Relaxed point defects in Bi3Zn2Ta3O14 (R-3m)

Each is one defect in a periodic cell, named by the atoms that it adds and removes. Nearby atoms may have rearranged, and its site needn't be the most stable one. Unless it was free, the lattice is the bulk crystal's, which may come from another functional.

O in place of one Ta atom (Bi12O57Ta11Zn8, charge +1), loosely relaxed in r2SCAN:
88
Lattice="0 8.6464 5.8194 7.488 -4.3232 5.8194 7.488 4.3232 -5.8194" pbc="T T T"
O 7.379 4.261 -4.017
O 5.494 3.277 -1.949
O 7.558 6.715 -1.853
O 9.671 3.225 -1.839
O 4.08 0.534 -0.622
O 7.457 2.613 -0.223
O 5.203 1.207 -0.148
Ta 1.857 3.157 -0.037
Ta 9.293 3.181 -0.015
Ta 5.627 3.402 -0.01
O 8.997 5.159 0.009
Ta 7.659 6.576 -0.01
Ta 5.589 9.632 0.004
O 6.193 5.152 0.072
Zn 11.262 5.908 0.115
Ta 13.115 3.273 0.181
O 3.756 3.751 0.263
O 1.906 1.296 0.413
O 9.813 1.344 0.43
O 12.675 1.375 0.396
O 6.132 7.834 0.379
O 8.966 7.939 0.383
O 11.201 3.758 0.481
O 7.469 10.237 0.473
O 7.074 0.021 1.765
O 11.289 -0.19 1.919
O 5.715 2.913 1.916
O 3.715 6.283 1.894
O 5.333 10.165 1.857
O 9.739 10.246 1.861
O 3.88 0.057 2.006
O 1.796 3.325 2.016
O 13.573 3.327 2
O 11.124 6.323 1.988
O 9.028 3.3 2.118
O 7.56 6.346 2.081
Bi 1.985 1 2.671
Bi 13.09 1.036 2.711
Bi 7.295 10.804 2.734
Zn 11.266 -1.974 2.843
Bi 9.384 0.981 2.76
Bi 7.232 -2.13 2.865
Zn 3.775 -1.936 2.886
Bi 5.515 1.021 2.888
Zn 7.535 4.351 2.892
Bi 5.733 7.233 2.95
Bi 9.348 7.455 2.949
Bi 10.933 4.223 3.022
Zn 0.099 4.263 2.973
Bi 3.579 4.272 2.993
Bi 13.179 7.343 3.05
Bi 1.783 7.433 3.022
O 7.348 8.602 3.742
O 5.96 5.141 3.767
O 1.695 5.244 3.816
O 9.739 -1.222 3.915
O 5.455 -0.951 3.92
O 7.228 1.884 3.888
O 10.982 1.987 3.938
O 9.178 5.348 3.853
O 13.561 5.335 3.93
O 4.071 9.134 3.878
O 11.259 9.244 3.935
O 3.907 1.94 4.044
O 5.574 7.238 5.18
O 1.972 7.393 5.227
O 12.612 7.29 5.318
O 7.45 -1.443 5.406
O 11.255 4.777 5.429
O 9.835 7.303 5.439
O 3.764 5.02 5.464
Zn 0.443 8.64 5.738
Zn 6.928 8.648 5.661
Ta 11.243 8.64 5.683
O 8.928 0.825 5.756
Zn 10.703 1.918 5.843
Ta 5.602 5.433 5.827
Ta 7.415 2.122 5.851
O 8.923 3.465 5.874
Ta 9.377 5.389 5.946
Ta 1.897 5.581 5.899
O 5.876 0.927 5.959
O 6.162 3.583 6.031
O 7.558 5.895 6.319
O 9.85 5.531 7.735
O 5.363 5.827 7.71
O 7.518 2.041 7.834
O 7.4 4.349 9.661

O in place of one Ta atom (Bi12O57Ta11Zn8, charge -1, atomic moments summing to 1.8 μB), loosely relaxed in r2SCAN:
88
Lattice="0 8.6464 5.8194 7.488 -4.3232 5.8194 7.488 4.3232 -5.8194" pbc="T T T"
O 7.266 4.152 -4.011
O 5.501 3.33 -1.97
O 9.726 3.213 -1.891
O 7.545 6.775 -1.871
O 4.08 0.752 -0.491
O 7.491 2.691 -0.284
O 5.381 1.27 -0.231
Ta 9.328 3.178 -0.063
O 8.987 5.159 -0.095
Ta 5.641 3.408 0.046
O 6.14 5.197 -0.006
Ta 7.622 6.573 -0.028
Ta 5.594 9.639 0.029
Ta 13.105 3.27 0.099
Zn 11.003 5.986 0.075
O 3.764 3.615 0.274
O 1.745 1.297 0.414
O 9.837 1.343 0.357
O 12.696 1.381 0.378
O 11.24 3.819 0.39
O 6.145 7.836 0.367
O 8.966 7.905 0.399
O 7.473 10.202 0.526
O 7.149 -0.019 1.826
O 11.303 -0.153 1.924
O 5.861 3.047 1.929
O 13.636 3.458 1.87
O 3.557 6.264 1.89
O 11.124 6.274 1.947
O 5.316 10.101 1.919
O 9.792 10.197 1.869
O 3.888 0.169 2.001
O 1.811 3.314 2
O 9.171 3.333 2.017
O 7.605 6.255 2.049
Bi 2.007 1.011 2.676
Bi 13.076 0.99 2.719
Bi 9.376 1.031 2.765
Bi 7.238 10.791 2.806
Bi 7.202 -2.131 2.909
Zn 3.795 -1.974 2.873
Zn 11.263 -1.952 2.854
Bi 5.535 1.064 3.017
Zn 7.55 4.197 2.957
Bi 10.992 4.237 3.006
Zn 0.085 4.282 2.971
Bi 3.534 4.287 2.981
Bi 5.78 7.2 2.974
Bi 1.782 7.413 3.015
Bi 9.306 7.396 2.973
Bi 13.189 7.358 3.025
O 6.018 5.134 3.832
O 1.675 5.226 3.83
O 5.375 -1.15 3.861
O 9.755 -1.167 3.914
O 7.56 2.34 3.907
O 9.221 5.278 3.877
O 7.436 8.454 3.864
O 11.301 9.157 3.904
O 3.688 2.019 4.038
O 10.967 1.996 3.975
O 13.547 5.337 3.957
O 3.911 9.205 4.046
O 5.432 7.236 5.233
O 7.438 -1.427 5.254
O 1.949 7.356 5.258
O 3.746 4.958 5.444
O 12.645 7.286 5.381
O 11.27 4.768 5.461
O 9.88 7.284 5.461
O 5.961 0.914 5.564
Zn 6.905 8.496 5.744
Ta 11.265 8.637 5.674
Ta 9.314 -1.176 5.767
O 8.887 0.789 5.77
Ta 7.43 2.158 5.825
Ta 5.58 5.422 5.797
Zn 0.388 8.573 5.762
Zn 10.638 2.013 5.852
Ta 1.898 5.553 5.925
Ta 9.383 5.395 5.978
O 8.984 3.464 6.051
O 6.135 3.552 6.146
O 7.559 5.904 6.222
O 5.382 5.761 7.694
O 7.503 2.01 7.845
O 9.856 5.556 7.76
O 7.348 4.31 9.69

O in place of one Ta atom (Bi12O57Ta11Zn8, charge -3), loosely relaxed in r2SCAN:
88
Lattice="0 8.6464 5.8194 7.488 -4.3232 5.8194 7.488 4.3232 -5.8194" pbc="T T T"
O 7.586 4.186 -3.892
Bi 7.774 2.151 -2.885
Bi 5.524 5.184 -2.838
O 9.55 3.132 -1.976
O 5.234 3.117 -1.923
O 7.445 6.987 -1.914
O 7.526 2.786 -0.439
O 6.069 5.117 -0.42
O 8.884 5.194 -0.366
Ta 7.436 6.447 -0.139
Zn 0.502 0.041 0.029
Ta 5.642 3.056 -0.015
Zn 4.032 6.874 0.005
Ta 9.339 9.628 -0.03
Ta 1.852 3.206 0.121
Ta 9.361 3.317 0.091
Ta 5.593 9.766 0.148
O 12.614 1.345 0.342
O 11.229 3.838 0.255
O 5.985 7.832 0.26
O 8.912 7.838 0.344
O 5.603 1.233 0.411
O 9.77 1.404 0.374
O 3.739 3.555 0.376
O 7.426 10.268 0.398
O 1.913 1.374 0.556
O 1.464 3.79 1.827
O 11.408 6.351 1.805
O 9.58 10.084 1.847
O 7.683 -0.194 1.89
O 13.288 3.512 1.897
O 5.847 3.567 1.858
O 9.036 3.581 1.908
O 7.499 6.3 1.929
O 3.87 6.432 1.855
O 5.101 9.865 1.948
O 11.207 -0.145 2.02
O 3.699 -0.121 2.123
Bi 5.477 0.828 2.748
Bi 1.992 0.954 2.83
Bi 3.995 4.305 2.797
Bi 11.476 4.323 2.82
Zn 3.71 -2.081 2.865
Zn 11.174 -2.075 2.908
Zn 7.447 4.393 2.889
Zn 14.878 4.414 2.89
Bi 9.222 7.335 2.859
Bi 9.379 0.979 2.991
Bi 13.121 7.492 3.016
Bi 5.622 7.497 3.115
O 5.341 -1.216 3.846
O 5.73 5.292 3.782
O 9.575 -1.204 3.862
O 3.933 2.164 3.873
O 7.506 2.64 3.873
O 1.353 5.42 3.932
O 13.224 5.364 3.867
O 7.751 8.607 3.92
O 11.118 9.045 3.933
O 11.349 2.075 3.966
O 8.93 5.436 3.998
O 3.671 8.532 4.045
O 8.799 0.79 5.295
O 5.863 7.266 5.345
O 2.1 7.44 5.333
O 7.44 -1.613 5.39
O 3.695 5.079 5.382
O 3.423 8.092 5.385
O 6.035 0.834 5.497
O 11.207 4.699 5.479
O 12.551 7.3 5.5
Zn 4.315 2.048 5.745
Ta 7.489 2.172 5.676
O 9.83 7.241 5.701
Ta 5.629 -1.163 5.753
Zn 7.206 8.635 5.822
Ta 11.132 8.682 5.764
O 5.924 3.485 5.943
Ta 9.384 5.32 5.891
Ta 5.616 5.443 5.886
O 9.01 3.387 6.125
O 7.524 5.596 6.449
O 7.315 2.081 7.728
O 5.146 5.617 7.673
O 9.664 5.509 7.859
Bi 9.243 3.055 8.687
Bi 7.713 6.434 8.729
O 7.522 4.201 9.783

O in place of one Ta atom (Bi12O57Ta11Zn8, charge -5), loosely relaxed in r2SCAN:
88
Lattice="0 8.6464 5.8194 7.488 -4.3232 5.8194 7.488 4.3232 -5.8194" pbc="T T T"
O 7.601 4.299 -3.923
Bi 7.68 2.201 -2.891
Bi 5.75 5.499 -2.714
O 9.542 3.163 -2.024
O 7.365 6.78 -1.965
O 5.231 2.989 -1.916
O 6.155 5.046 -0.48
O 7.545 2.819 -0.442
O 9.072 5.253 -0.326
Ta 5.615 3.129 -0.054
Ta 11.28 0.006 0.016
Zn 0.555 0.093 -0.016
Zn 7.139 0.054 0.004
Zn 11.044 6.081 -0.044
Ta 7.527 6.474 0.033
Ta 9.34 9.72 0.015
Ta 1.869 3.198 0.107
Ta 9.369 3.263 0.062
Ta 5.591 9.676 0.145
O 12.652 1.342 0.24
O 11.247 3.911 0.222
O 6.047 7.778 0.202
O 9.862 1.419 0.273
O 3.733 3.638 0.339
O 5.634 1.288 0.449
O 8.884 7.81 0.39
O 2.041 1.36 0.503
O 7.381 10.121 0.548
O 1.385 3.667 1.82
O 7.364 6.006 1.834
O 11.365 6.374 1.826
O 7.677 -0.118 1.878
O 5.758 3.472 1.918
O 9.038 3.455 1.889
O 3.931 6.447 1.91
O 11.077 -0.183 1.955
O 13.183 3.345 1.978
O 5.091 9.673 1.959
O 9.544 9.911 2
O 3.757 -0.117 2.066
Bi 5.503 0.916 2.718
Bi 2.023 0.951 2.75
Zn 3.715 -2.058 2.87
Zn 11.203 -2.091 2.906
Bi 3.979 4.286 2.902
Zn 7.458 4.334 2.897
Bi 11.386 4.345 2.937
Zn 14.858 4.318 2.942
Bi 9.437 0.969 2.988
Bi 5.606 7.517 3.063
Bi 9.46 7.69 3.12
Bi 1.845 7.376 3.221
O 3.057 9.169 3.772
O 5.32 -1.182 3.87
O 9.507 -1.118 3.871
O 3.927 2.168 3.946
O 5.703 5.189 3.864
O 13.206 5.338 3.863
O 8.949 5.353 3.928
O 11.153 8.968 3.899
O 11.34 2.133 4.024
O 7.458 2.673 3.986
O 1.371 5.145 4.008
O 7.762 8.792 3.982
O 4.022 8.246 4.371
O 9.852 7.275 5.347
O 7.456 -1.651 5.408
O 8.931 0.862 5.378
O 11.201 4.672 5.432
O 5.924 7.232 5.381
O 3.694 5.014 5.463
O 1.859 7.271 5.481
O 6.171 0.778 5.618
Ta 5.657 -1.108 5.734
O 12.59 7.249 5.673
Ta 7.528 2.161 5.775
Ta 9.351 5.339 5.791
Zn 11.087 2.533 5.897
Ta 5.606 5.439 5.89
O 9.104 3.391 6.2
O 6.047 3.5 6.232
O 7.535 5.579 6.388
O 9.642 5.945 7.612
O 5.147 5.655 7.69
O 7.404 1.957 7.807
Bi 5.707 3.147 8.55
Bi 7.755 6.477 8.65
O 7.554 4.268 9.707

O in place of one Ta atom (Bi12O57Ta11Zn8, charge -2, atomic moments summing to 0.9 μB), loosely relaxed in r2SCAN:
88
Lattice="0 8.6464 5.8194 7.488 -4.3232 5.8194 7.488 4.3232 -5.8194" pbc="T T T"
O 7.609 4.161 -3.91
Bi 7.778 2.173 -2.902
Bi 5.492 5.203 -2.821
O 9.55 3.158 -1.977
O 5.221 3.148 -1.925
O 7.448 7.011 -1.889
O 7.523 2.789 -0.447
O 6.066 5.123 -0.424
O 8.877 5.199 -0.326
Ta 7.423 6.447 -0.138
Zn 0.444 0.072 0.014
Ta 5.64 3.045 -0.021
Zn 4.008 6.87 0.005
Ta 9.339 9.596 -0.008
Ta 1.856 3.217 0.125
Ta 9.361 3.314 0.093
Ta 5.598 9.769 0.157
O 12.622 1.328 0.3
O 9.766 1.399 0.336
O 11.23 3.834 0.281
O 5.989 7.835 0.296
O 5.592 1.226 0.398
O 3.74 3.555 0.384
O 8.939 7.816 0.361
O 7.442 10.262 0.395
O 1.911 1.365 0.534
O 5.86 3.565 1.843
O 1.458 3.779 1.836
O 11.415 6.341 1.833
O 3.867 6.391 1.849
O 9.595 10.107 1.838
O 7.683 -0.214 1.879
O 9.023 3.548 1.908
O 13.297 3.495 1.896
O 5.102 9.915 1.942
O 11.201 -0.115 1.998
O 7.465 6.341 1.966
O 3.695 -0.118 2.084
Zn 11.172 -2.004 2.847
Bi 5.459 0.834 2.763
Bi 2.007 0.957 2.827
Bi 4.009 4.304 2.797
Bi 11.482 4.316 2.813
Zn 3.714 -2.067 2.87
Zn 7.461 4.366 2.88
Zn 14.878 4.414 2.898
Bi 9.257 7.339 2.908
Bi 9.372 0.992 2.99
Bi 5.74 7.409 3.064
Bi 13.12 7.497 3.059
O 5.784 5.268 3.788
O 5.313 -1.187 3.853
O 9.573 -1.191 3.858
O 3.929 2.13 3.897
O 7.503 2.621 3.865
O 13.23 5.353 3.869
O 7.688 8.52 3.92
O 11.108 9.033 3.905
O 11.329 2.039 3.976
O 1.371 5.445 3.953
O 8.954 5.408 3.978
O 3.651 8.707 4.162
O 8.795 0.79 5.298
O 2.187 7.494 5.329
O 7.447 -1.626 5.396
O 3.702 5.085 5.39
O 5.758 7.257 5.352
O 3.412 8.203 5.355
O 6.039 0.825 5.526
O 11.217 4.687 5.494
O 12.553 7.297 5.476
Ta 7.466 2.172 5.665
O 9.841 7.231 5.655
Ta 11.129 8.693 5.746
Ta 5.63 -1.174 5.754
Zn 4.292 2.02 5.771
Zn 7.159 8.589 5.827
Ta 9.391 5.318 5.876
Ta 5.611 5.431 5.912
O 5.917 3.469 5.958
O 9.002 3.382 6.131
O 7.527 5.622 6.411
O 7.35 2.073 7.745
O 5.165 5.617 7.698
O 9.67 5.538 7.838
Bi 9.196 3.011 8.617
Bi 7.748 6.437 8.715
O 7.538 4.156 9.79

O in place of one Ta atom (Bi12O57Ta11Zn8, charge -4, atomic moments summing to 0.9 μB), loosely relaxed in r2SCAN:
88
Lattice="0 8.6464 5.8194 7.488 -4.3232 5.8194 7.488 4.3232 -5.8194" pbc="T T T"
O 7.611 4.24 -3.91
Bi 7.662 2.184 -2.89
Bi 5.704 5.463 -2.676
O 9.523 3.167 -2.019
O 5.26 3.098 -1.934
O 7.328 6.848 -1.921
O 7.536 2.778 -0.461
O 6.179 5.061 -0.45
O 9.043 5.244 -0.281
Zn 0.549 0.042 -0.002
Ta 11.289 0.009 -0.003
Ta 5.616 3.11 -0.044
Zn 11.098 6.026 -0.045
Ta 7.543 6.491 -0.004
Ta 9.369 9.756 0.038
Ta 1.851 3.214 0.116
Ta 9.359 3.236 0.062
O 12.658 1.342 0.225
O 11.233 3.886 0.22
Ta 5.59 9.689 0.167
O 9.853 1.403 0.272
O 6.04 7.785 0.3
O 8.899 7.836 0.282
O 5.609 1.277 0.427
O 3.73 3.6 0.352
O 1.989 1.362 0.512
O 7.401 10.145 0.51
O 1.371 3.677 1.831
O 11.381 6.336 1.825
O 7.67 -0.17 1.853
O 11.084 -0.159 1.948
O 5.803 3.525 1.885
O 8.997 3.458 1.88
O 7.372 6.158 1.915
O 3.941 6.362 1.893
O 3.732 -0.147 2.032
O 13.188 3.359 1.961
O 5.082 9.776 1.954
O 9.546 9.918 1.983
Bi 2.017 0.926 2.745
Bi 5.468 0.868 2.731
Zn 3.695 -2.07 2.89
Zn 11.226 -1.997 2.881
Bi 3.988 4.256 2.888
Zn 7.477 4.342 2.89
Bi 11.416 4.339 2.935
Bi 9.414 0.965 2.98
Zn 14.863 4.355 2.951
Bi 5.725 7.347 2.969
Bi 9.442 7.625 3.144
Bi 1.757 7.323 3.189
O 5.737 5.194 3.848
O 5.299 -1.152 3.87
O 9.51 -1.105 3.864
O 3.936 2.108 3.941
O 13.219 5.335 3.858
O 8.964 5.351 3.929
O 7.712 8.679 3.944
O 11.135 8.978 3.898
O 11.327 2.079 4.028
O 7.437 2.661 3.969
O 1.405 5.253 3.961
O 3.096 9.35 4.028
O 4.029 8.442 4.276
O 7.454 -1.632 5.394
O 8.913 0.857 5.38
O 11.219 4.665 5.435
O 5.827 7.232 5.353
O 9.859 7.259 5.373
O 3.716 5.002 5.458
O 1.945 7.295 5.463
O 6.153 0.791 5.649
O 12.593 7.256 5.623
Ta 5.655 -1.112 5.75
Ta 7.505 2.172 5.75
Ta 9.364 5.324 5.804
Zn 7.102 8.651 5.806
Zn 11.083 2.513 5.894
Ta 5.594 5.447 5.917
O 9.103 3.382 6.153
O 6.053 3.511 6.228
O 7.543 5.633 6.37
O 5.164 5.667 7.714
O 9.685 5.823 7.665
O 7.459 2.015 7.827
Bi 5.697 3.15 8.588
Bi 7.783 6.463 8.649
O 7.521 4.201 9.751

O in place of one Bi atom (Bi11O57Ta12Zn8, charge +1), loosely relaxed in r2SCAN:
88
Lattice="0 8.6464 5.8194 7.488 -4.3232 5.8194 7.488 4.3232 -5.8194" pbc="T T T"
O 7.364 4.251 -4.015
Zn 3.814 2.205 -2.872
Bi 5.492 5.518 -2.684
O 9.605 2.979 -2.058
O 7.49 6.759 -1.983
O 5.486 3.113 -1.897
O 6.12 5.14 -0.357
O 8.968 5.126 -0.401
Ta 9.304 3.184 -0.259
Zn 10.662 6.454 -0.156
O 7.528 2.656 -0.139
Ta 3.663 0.017 -0.002
Ta 7.458 6.482 -0.048
O 8.985 7.763 -0.012
O 12.721 1.271 0.057
Ta 5.613 3.184 0.066
Ta 11.219 -0.034 0.157
O 9.944 1.405 0.248
O 2.328 1.39 0.335
O 6.096 7.815 0.311
O 3.773 3.819 0.356
O 7.51 10.263 0.418
O 5.115 1.381 0.451
O 11.209 3.869 0.454
O 10.93 6.785 1.71
O 3.764 -0.327 1.923
O 7.44 -0.162 1.949
O 13.44 3.265 1.872
O 1.47 3.381 1.851
O 9.444 3.501 1.918
O 5.979 3.643 1.922
O 10.852 3.856 1.906
O 7.781 6.344 1.903
O 3.839 6.604 1.963
O 9.57 9.507 1.954
O 5.426 9.861 1.989
O 11.34 -0.149 2.056
Bi 1.706 1.339 2.712
Bi 12.863 7.547 2.698
Bi 7.336 10.87 2.688
Zn 14.885 4.345 2.843
Zn 11.173 10.772 2.835
Bi 5.435 0.731 2.89
Bi 4.133 4.377 2.948
Bi 9.345 7.515 2.909
Bi 5.481 7.802 2.943
Bi 7.802 -2.189 2.972
Zn 7.587 4.559 2.988
Bi 9.379 1.316 3.072
O 3.657 2.15 3.803
O 9.667 -1.26 3.865
O 7.736 2.73 3.868
O 1.454 5.331 3.879
O 5.917 5.306 3.918
O 13.447 5.346 3.873
O 11.065 8.366 3.916
O 3.885 8.997 3.928
O 5.084 -1.164 3.957
O 9.125 5.648 4.001
O 7.8 8.442 4.011
O 11.166 2.009 4.131
O 3.759 4.908 5.338
O 7.534 -1.633 5.351
O 6.133 0.787 5.404
O 8.883 0.846 5.355
O 2.355 7.262 5.574
O 5.213 7.366 5.558
Ta 7.391 2.214 5.708
O 11.263 4.79 5.697
Ta 13.136 5.389 5.683
O 12.705 7.291 5.704
Zn 14.468 8.544 5.749
Ta 5.751 -1.141 5.84
Ta 9.429 -0.967 5.795
Ta 1.89 5.342 5.757
Zn 11.09 2.617 5.907
Ta 9.422 5.365 5.919
Ta 5.61 5.507 5.876
Zn 7.792 8.232 5.917
O 9.739 7.341 5.975
O 6.041 3.524 6.105
O 8.993 3.471 6.155
O 7.481 5.919 6.264
O 7.54 1.882 7.639
O 5.107 5.402 7.758
O 9.597 5.502 7.87
Bi 9.082 3.022 8.751
O 7.342 4.156 9.701

O in place of one Bi atom (Bi11O57Ta12Zn8, charge -1), loosely relaxed in r2SCAN:
88
Lattice="0 8.6464 5.8194 7.488 -4.3232 5.8194 7.488 4.3232 -5.8194" pbc="T T T"
O 7.451 4.33 -4.016
Bi 5.619 5.61 -2.748
O 9.554 3.05 -1.971
O 7.529 6.663 -1.965
O 5.481 3.031 -1.905
O 6.123 5.118 -0.405
Ta 9.306 3.164 -0.16
O 8.955 5.09 -0.211
O 7.515 2.658 -0.017
Ta 5.584 3.255 0.024
Zn 10.954 6.784 -0.049
Ta 11.299 0.007 0.058
Zn 7.053 0.095 0.066
Ta 7.552 6.425 0.06
O 8.998 7.752 0.19
O 6.178 7.855 0.173
O 2.339 1.343 0.329
O 12.715 1.327 0.281
O 3.74 3.743 0.302
O 7.514 10.358 0.328
O 5.238 1.33 0.37
O 9.891 1.357 0.376
O 11.198 3.816 0.567
O 3.8 6.479 1.843
O 11.245 6.835 1.801
O 3.796 -0.276 1.921
O 7.382 -0.119 1.928
O 1.493 3.311 1.863
O 7.371 6.227 1.934
O 9.574 9.723 1.921
O 5.413 9.953 1.866
O 11.206 -0.322 1.959
O 13.465 3.317 1.976
O 9.448 3.407 2.016
O 5.82 3.581 1.953
O 10.791 3.926 2.001
Bi 1.726 1.241 2.713
Bi 7.285 10.797 2.745
Bi 13.182 7.319 2.847
Bi 9.47 1.119 2.908
Zn 0.004 4.326 2.907
Bi 3.953 4.379 2.921
Zn 3.776 10.789 2.868
Zn 11.157 10.793 2.92
Bi 5.399 0.779 3.005
Zn 7.383 4.398 2.955
Bi 5.689 7.542 3.014
Bi 9.575 7.742 2.954
O 9.601 -1.299 3.84
O 7.629 2.54 3.822
O 13.468 5.368 3.847
O 3.684 2.158 3.911
O 1.555 5.262 3.866
O 5.736 5.39 3.871
O 3.823 9 3.887
O 11.133 8.95 3.925
O 11.196 1.913 4.039
O 8.81 5.201 4.001
O 7.396 8.744 4.01
O 4.973 -1.081 4.107
O 7.488 -1.628 5.379
O 6.14 0.807 5.525
O 8.91 0.804 5.451
O 3.756 4.779 5.451
O 2.468 7.232 5.546
O 9.961 7.208 5.49
O 12.757 7.346 5.474
O 5.292 7.391 5.466
O 11.247 4.738 5.596
Ta 7.488 2.2 5.676
Ta 13.071 5.326 5.722
Ta 9.362 5.402 5.725
Ta 9.367 -1.045 5.77
Zn 10.998 2.539 5.798
Ta 1.869 5.395 5.758
Zn 14.663 8.36 5.764
Ta 3.73 8.678 5.765
Ta 5.738 -1.103 5.923
Ta 5.609 5.454 5.943
O 6.144 3.566 6.049
O 9.061 3.395 6.189
O 7.492 5.92 6.275
O 7.503 1.951 7.707
O 5.195 5.679 7.729
O 9.536 5.473 7.795
Bi 9.307 3.157 8.61
Bi 7.738 6.416 8.672
O 7.558 4.225 9.736

O in place of one Bi atom (Bi11O57Ta12Zn8, charge -3), loosely relaxed in r2SCAN:
88
Lattice="0 8.6464 5.8194 7.488 -4.3232 5.8194 7.488 4.3232 -5.8194" pbc="T T T"
O 7.42 4.182 -3.88
Bi 9.184 5.633 -2.944
O 7.562 6.783 -1.954
O 9.622 3.016 -1.937
O 5.232 3.171 -1.875
O 7.496 2.739 -0.374
O 6.064 5.144 -0.365
O 8.955 5.188 -0.351
Zn 11.328 5.883 -0.161
Ta 5.661 3.196 0.031
Ta 9.393 3.308 -0.021
Ta 7.42 6.47 -0.037
Ta 5.61 9.683 0.045
Ta 9.379 9.674 0.044
Zn 7.287 12.5 0.072
Ta 13.152 3.196 0.159
O 11.262 3.873 0.177
O 8.795 7.901 0.211
O 9.854 1.383 0.345
O 6.045 7.812 0.323
O 2.361 1.344 0.406
O 5.144 1.365 0.352
O 12.618 1.393 0.44
O 3.759 3.845 0.449
O 7.53 10.401 0.472
O 11.242 6.892 1.43
O 3.891 -0.408 1.9
O 11.301 -0.348 1.899
O 7.361 -0.158 1.859
O 8.987 3.35 1.878
O 5.886 3.504 1.939
O 13.631 3.611 1.854
O 7.598 6.159 1.877
O 3.664 6.4 1.861
O 9.638 9.951 1.938
O 1.695 3.353 1.997
O 5.415 9.866 1.981
O 11.228 5.964 2.629
Bi 3.843 4.317 2.746
Bi 9.261 1.362 2.766
Bi 5.492 0.817 2.86
Zn 7.445 4.305 2.929
Bi 7.757 10.78 2.895
Bi 12.822 0.846 3.009
Zn 0.1 4.359 2.956
Bi 9.276 7.157 2.999
Bi 1.775 7.47 3.007
Bi 5.554 7.673 2.979
Bi 13.09 7.306 3.086
O 3.675 2.016 3.814
O 5.808 5.401 3.844
O 5.49 -1.155 3.887
O 7.617 2.397 3.87
O 1.672 5.374 3.872
O 7.487 8.439 3.943
O 3.815 8.916 3.883
O 11.378 9.011 3.925
O 9.764 -1.298 3.951
O 11.066 1.887 3.961
O 8.778 5.301 4.028
O 13.725 5.383 4.047
O 9.837 7.286 5.448
O 5.268 7.4 5.444
O 7.52 -1.619 5.472
O 5.97 0.925 5.485
O 11.26 4.973 5.541
O 2.299 7.35 5.479
O 12.726 7.344 5.497
O 8.911 0.806 5.64
O 3.768 4.935 5.605
Ta 9.374 -1.098 5.745
Zn 10.776 2.044 5.812
Ta 7.437 2.13 5.782
Ta 5.619 5.424 5.801
Zn 7.311 8.146 5.811
Ta 3.692 8.641 5.821
Ta 11.179 8.646 5.77
O 6.238 3.622 5.939
Ta 9.399 5.311 5.874
O 9.075 3.41 6.058
O 7.511 6.072 6.233
O 5.45 5.655 7.742
O 7.512 2.053 7.752
O 9.559 5.519 7.779
Zn 3.79 6.431 8.744
Bi 7.365 6.424 8.705
Zn 11.234 6.443 8.694
O 7.423 4.154 9.84

O in place of one Bi atom (Bi11O57Ta12Zn8, charge +2, atomic moments summing to 0.9 μB), loosely relaxed in r2SCAN:
88
Lattice="0 8.6464 5.8194 7.488 -4.3232 5.8194 7.488 4.3232 -5.8194" pbc="T T T"
O 7.392 4.245 -4.024
Zn 3.796 2.183 -2.855
Bi 5.504 5.506 -2.679
O 9.492 3.072 -2.165
O 7.518 6.768 -1.973
O 5.435 3.113 -1.904
Ta 9.3 3.195 -0.351
O 6.161 5.121 -0.352
O 9.015 5.137 -0.397
Zn 10.686 6.524 -0.164
O 7.541 2.665 -0.14
Ta 3.703 0.008 -0.008
O 12.767 1.256 0.034
Ta 1.949 3.335 0.015
Ta 7.47 6.485 -0.041
O 8.994 7.768 0.033
Ta 11.236 -0.027 0.109
O 10.009 1.461 0.11
Ta 5.616 3.185 0.061
O 2.336 1.403 0.278
O 6.116 7.818 0.322
O 5.127 1.383 0.436
O 3.774 3.817 0.353
O 7.502 10.258 0.427
O 11.205 3.897 0.509
O 10.947 6.737 1.716
O 1.442 3.403 1.839
O 3.739 -0.272 1.938
O 13.406 3.24 1.884
O 9.539 3.509 1.938
O 5.952 3.651 1.925
O 10.815 3.943 1.896
O 7.793 6.293 1.906
O 3.862 6.58 1.931
O 7.536 -0.182 1.958
O 11.285 -0.012 2.046
O 9.58 9.523 1.977
O 5.383 9.857 1.974
Bi 1.699 1.301 2.698
Bi 12.894 7.511 2.69
Bi 7.31 10.86 2.672
Zn 11.132 10.802 2.8
Zn 14.86 4.348 2.856
Bi 4.126 4.417 2.93
Bi 9.353 7.508 2.894
Bi 5.465 7.786 2.906
Bi 5.379 0.772 2.967
Zn 7.533 4.578 3.038
Bi 9.426 1.071 3.098
O 9.659 -1.162 3.815
O 3.694 2.124 3.804
O 7.696 2.761 3.877
O 1.443 5.331 3.903
O 5.878 5.335 3.931
O 13.421 5.364 3.87
O 11.088 8.328 3.917
O 3.88 8.97 3.923
O 9.142 5.645 4.017
O 7.804 8.425 4.013
O 4.918 -1.11 4.054
O 11.182 1.938 4.126
O 7.544 -1.63 5.33
O 8.889 0.841 5.341
O 6.146 0.778 5.411
O 3.761 4.892 5.374
O 2.375 7.258 5.633
O 5.233 7.372 5.603
Ta 7.413 2.222 5.676
O 11.266 4.764 5.69
Ta 13.126 5.381 5.689
O 12.705 7.287 5.748
Zn 14.477 8.533 5.742
Ta 5.787 -1.158 5.842
Ta 1.892 5.358 5.769
Zn 11.049 2.598 5.883
Ta 9.436 5.366 5.915
Ta 5.596 5.488 5.909
Zn 7.753 8.163 5.908
O 9.77 7.339 6.005
O 6.051 3.53 6.127
O 8.999 3.471 6.165
O 7.489 5.914 6.268
O 7.538 1.873 7.641
O 5.115 5.442 7.786
O 9.603 5.512 7.886
Bi 9.074 3.012 8.74
Bi 7.793 6.435 8.75
O 7.343 4.115 9.696
